Relaxed structures: Pnma SrGd2O4(100) on P21/m V2O5(001)

1 cell of SrGd2O4(100) on 2 of V2O5(001), with [010] along [010]; the film is strained by +4.3% and +2.9% in the plane and −1.3% along its normal. The learned potential PET-MAD placed the film on the substrate, for up to three pairs of terminations. DFT then relaxed up to 6 Å on each side of the interface, with the rest of the substrate held and the rest of the film rigid, and the same atoms of each slab alone.

The strained slab of Pnma SrGd2O4(100) alone (16 Gd, 32 O and 8 Sr atoms), relaxed in r2SCAN+rVV10:
56
Lattice="3.549 0 0 0 12.4964 0 0 0 33.6" pbc="T T F"
Sr 0.875 1.118 7.206
O 2.65 2.821 7.395
O 2.65 11.844 8.045
Gd 0.875 3.947 8.598
O 0.876 6.155 8.756
Gd 0.876 10.265 8.784
O 2.65 9.052 9.343
O 0.875 1.741 9.596
Gd 2.65 6.714 9.986
O 2.65 4.299 10.105
Gd 2.65 0.51 10.17
O 0.875 11.378 10.621
O 0.876 7.573 11.497
Sr 0.876 3.498 11.874
Sr 2.65 9.54 11.9
O 2.649 1.206 12.252
O 2.651 5.106 13.042
Gd 0.874 0.394 13.481
Gd 0.876 6.674 13.611
O 0.875 10.587 13.569
O 2.651 7.934 14.291
O 0.875 2.611 14.355
Gd 2.651 3.876 15.03
O 2.649 12.459 15.072
Gd 2.651 10.157 15.161
O 0.875 5.442 15.602
O 0.875 9.466 16.434
Sr 0.875 0.809 16.822
Sr 2.65 7.055 16.78
O 2.652 3.216 17.168
O 2.649 11.695 18.004
Gd 0.877 3.911 18.439
O 0.875 6.213 18.53
Gd 0.876 10.128 18.572
O 0.877 1.694 19.315
O 2.65 8.866 19.25
Gd 2.651 0.431 19.992
O 2.652 4.342 20.032
Gd 2.651 6.641 20.123
O 0.875 11.358 20.559
O 0.876 7.39 21.321
Sr 0.875 3.303 21.694
Sr 2.653 9.772 21.712
O 2.649 1.293 22.087
O 2.648 5.156 22.958
Gd 0.878 6.77 23.405
O 0.878 10.562 23.465
Gd 0.877 0.468 23.612
O 2.652 7.995 23.941
O 0.875 2.828 24.233
Gd 2.651 4.043 24.764
O 2.651 12.387 24.782
Gd 2.651 10.196 24.941
O 0.872 5.605 25.488
O 0.878 9.084 26.128
Sr 2.655 7.394 26.361
